Relaxed structures from a DFT study of the aqueous cleavage of the Zr-O bond of Zr(OH)3-OZr(OH)3 (a cluster model of ZrO2) by HF2⁻; 3 further explicit waters

They can include metastable forms and fragments. Learned potentials proposed many of the starting structures.

The reactants' complex (2 F, 13 H, 10 O and 2 Zr atoms, charge -1, singlet), relaxed in B3LYP-D4 in a continuum of water:
27
pbc="F F F"
O -0.451 -2.416 -0.095
Zr 1.079 -1.547 0.809
O 2.125 -2.852 1.921
O 2.345 -1.402 -0.823
O 1.048 0.458 0.894
Zr 0.29 1.786 -0.295
O -1.277 1.07 -1.626
O 1.362 3.466 -0.49
O -1.172 2.489 0.929
F -2.52 -0.839 -0.609
F -0.187 0.437 -3.76
O -0.281 -1.255 2.674
O -2.345 0.14 1.824
O 1.522 0.852 -1.966
H -1.252 -1.878 -0.332
H 2.788 -2.638 2.592
H 2.577 -2.166 -1.369
H -1.824 0.293 -1.237
H 2.279 3.487 -0.799
H -1.858 3.127 0.684
H -0.934 0.784 -2.551
H -0.606 -2.066 3.096
H -1.972 1.029 1.61
H -2.483 -0.266 0.926
H -1.1 -0.718 2.42
H 0.951 0.647 -2.779
H 1.895 -0.023 -1.645

The products' complex (2 F, 13 H, 10 O and 2 Zr atoms, charge -1, singlet), relaxed in B3LYP-D4 in a continuum of water:
27
pbc="F F F"
O -0.862 2.801 2.529
Zr -1.445 1.532 1.152
O -0.225 2.165 -0.367
O -0.793 -0.157 2.049
O -2.246 0.138 -0.462
Zr 1.135 -1.889 -1.282
O -0.563 -0.897 -2.047
O 1.653 0.197 -0.4
O 2.162 -1.409 -2.957
F -0.063 -2.15 0.38
F 2.804 -2.311 -0.204
O -3.419 2.008 1.196
O 1.911 0.204 2.319
O 0.705 -3.808 -1.808
H -0.701 3.529 3.137
H 0.256 2.999 -0.259
H -0.636 -0.943 1.479
H -0.466 -0.345 -2.836
H 0.976 0.922 -0.488
H 1.977 -0.921 -3.769
H 1.878 0.184 0.565
H -3.727 2.726 1.767
H -3.002 0.456 -0.978
H 2.299 -0.609 2.677
H -1.575 -0.284 -1.131
H 1.034 -4.205 -2.626
H 0.93 0.066 2.366

An intermediate (2 F, 13 H, 10 O and 2 Zr atoms, charge -1, singlet), relaxed in B3LYP-D4 in a continuum of water:
27
pbc="F F F"
O 0.049 2.216 1.209
Zr -1.109 0.253 1.54
O -2.091 -1.528 1.273
O -1.597 0.735 3.424
O 0.66 -0.518 1.268
Zr 2.122 -0.583 -0.132
O 1.836 -2.628 -0.412
O 2.055 1.523 -0.232
O 0.508 -0.467 -1.77
F 3.45 -0.544 -1.698
F 3.622 -0.705 1.202
O -0.886 -2.68 -0.94
O -0.892 1.799 -2.061
O -2.293 1.184 0.11
H -0.43 2.981 0.856
H -3.055 -1.605 1.257
H -1.028 0.602 4.196
H 2.264 -3.115 -1.129
H 2.288 2.053 -1.006
H -0.165 -1.177 -1.621
H 0.014 0.39 -1.902
H 0.049 -2.833 -0.661
H -0.328 2.553 -1.833
H -1.339 -2.324 -0.137
H 0.854 2.05 0.597
H -1.453 1.64 -1.246
H -3.106 0.728 -0.152

An intermediate (2 F, 13 H, 10 O and 2 Zr atoms, charge -1, singlet), relaxed in B3LYP-D4 in a continuum of water:
27
pbc="F F F"
O 2.092 -1.963 1.132
Zr 2.028 0.046 0.629
O 1.771 2.162 -0.226
O 3.392 0.8 1.902
O 0.122 0.177 1.05
Zr -1.653 -0.7 0.668
O -0.982 -0.249 -1.519
O -2.949 -1.922 -0.317
O -2.232 -1.047 2.571
F -2.777 0.981 0.5
F 0.06 2.012 -2.029
O 2.687 -0.402 -1.245
O -1.984 3.25 -0.849
O -0.376 -2.6 0.651
H 2.818 -2.553 0.882
H 2.571 2.595 -0.563
H 3.187 1.256 2.731
H -1.64 -0.421 -2.208
H -2.842 -2.548 -1.045
H -3.028 -1.524 2.844
H -0.554 0.64 -1.741
H 2.632 0.259 -1.95
H 1.091 2.161 -0.99
H -1.213 2.854 -1.321
H -2.336 2.498 -0.331
H 0.618 -2.487 0.81
H -0.501 -3.274 -0.033

An intermediate (2 F, 13 H, 10 O and 2 Zr atoms, charge -1, singlet), relaxed in B3LYP-D4 in a continuum of water:
27
pbc="F F F"
O 0.33 2 0.162
Zr -0.846 0.983 1.534
O 0.12 0.005 2.997
O -1.327 2.578 2.597
O -0.384 -0.75 0.252
Zr 1.433 -1.782 -0.242
O 0.644 -3.624 -0.321
O 1.118 -1.223 -2.195
O 2.383 0.36 -0.051
F 3.355 -2.287 -0.572
F 1.778 -1.842 1.78
O -0.309 1.118 -2.412
O -2.589 -0.311 -1.59
O -2.782 0.511 1.045
H 0.487 2.948 0.284
H 0.72 -0.714 2.712
H -1.691 3.393 2.957
H 0.222 -4.062 -1.073
H 1.802 -1.268 -2.878
H 1.682 1.076 0.017
H 2.983 0.499 0.698
H -0.099 1.525 -1.54
H -1.067 -0.863 -0.441
H -1.888 0.279 -1.95
H 0.224 0.283 -2.402
H -2.808 0.068 -0.706
H -3.491 1.101 1.337

An intermediate (2 F, 13 H, 10 O and 2 Zr atoms, charge -1, singlet), relaxed in B3LYP-D4 in a continuum of water:
27
pbc="F F F"
O 1.636 -1.524 3.663
Zr 1.089 -1.041 1.813
O -0.661 -1.977 1.713
O 1.137 1.007 1.991
O 0.432 -0.307 -0.377
Zr -1.776 0.784 -0.843
O -0.646 2.281 -1.73
O -3.632 1.469 -1.172
O -1.41 1.562 0.974
F -1.473 -0.274 -2.612
F -2.42 -1.036 -0.111
O 0.423 -2.102 -2.326
O 1.802 1.999 -0.539
O 2.624 -1.878 0.828
H 1.199 -1.565 4.523
H -1.358 -1.713 1.074
H 1.418 1.407 2.827
H -0.453 2.236 -2.678
H -3.866 2.347 -1.505
H -0.548 1.476 1.433
H 0.547 -1.046 -1.045
H -0.359 -1.58 -2.623
H 0.067 -2.959 -2.043
H 1.623 1.899 0.423
H 0.941 2.287 -0.938
H 2.581 -2.156 -0.098
H 1.085 0.404 -0.621

An intermediate (2 F, 13 H, 10 O and 2 Zr atoms, charge -1, singlet), relaxed in B3LYP-D4 in a continuum of water:
27
pbc="F F F"
O -0.817 -2.251 -0.373
Zr 0.549 -2.005 1.144
O 1.588 -3.625 0.733
O 0.055 -2.531 3.038
O -0.65 -0.223 1.626
Zr -1.248 1.61 0.602
O -1.242 0.22 -1.168
O -1.116 3.118 -0.716
O -3.239 1.358 0.713
F -1.153 2.615 2.329
F 1.381 2.918 -1.822
O 2.073 -0.672 0.839
O 0.402 0.956 -3.139
O 0.995 1.675 0.347
H -0.669 -2.94 -1.037
H 2.068 -4.443 0.572
H 0.37 -3.373 3.399
H -0.629 0.448 -1.925
H -0.288 3.247 -1.228
H -3.861 0.916 0.12
H -1.114 -0.754 -0.961
H 2.897 -0.951 0.416
H -1.089 -0.305 2.487
H 0.846 1.733 -2.679
H 1.103 0.304 -3.283
H 1.5 0.821 0.471
H 1.287 2.132 -0.504
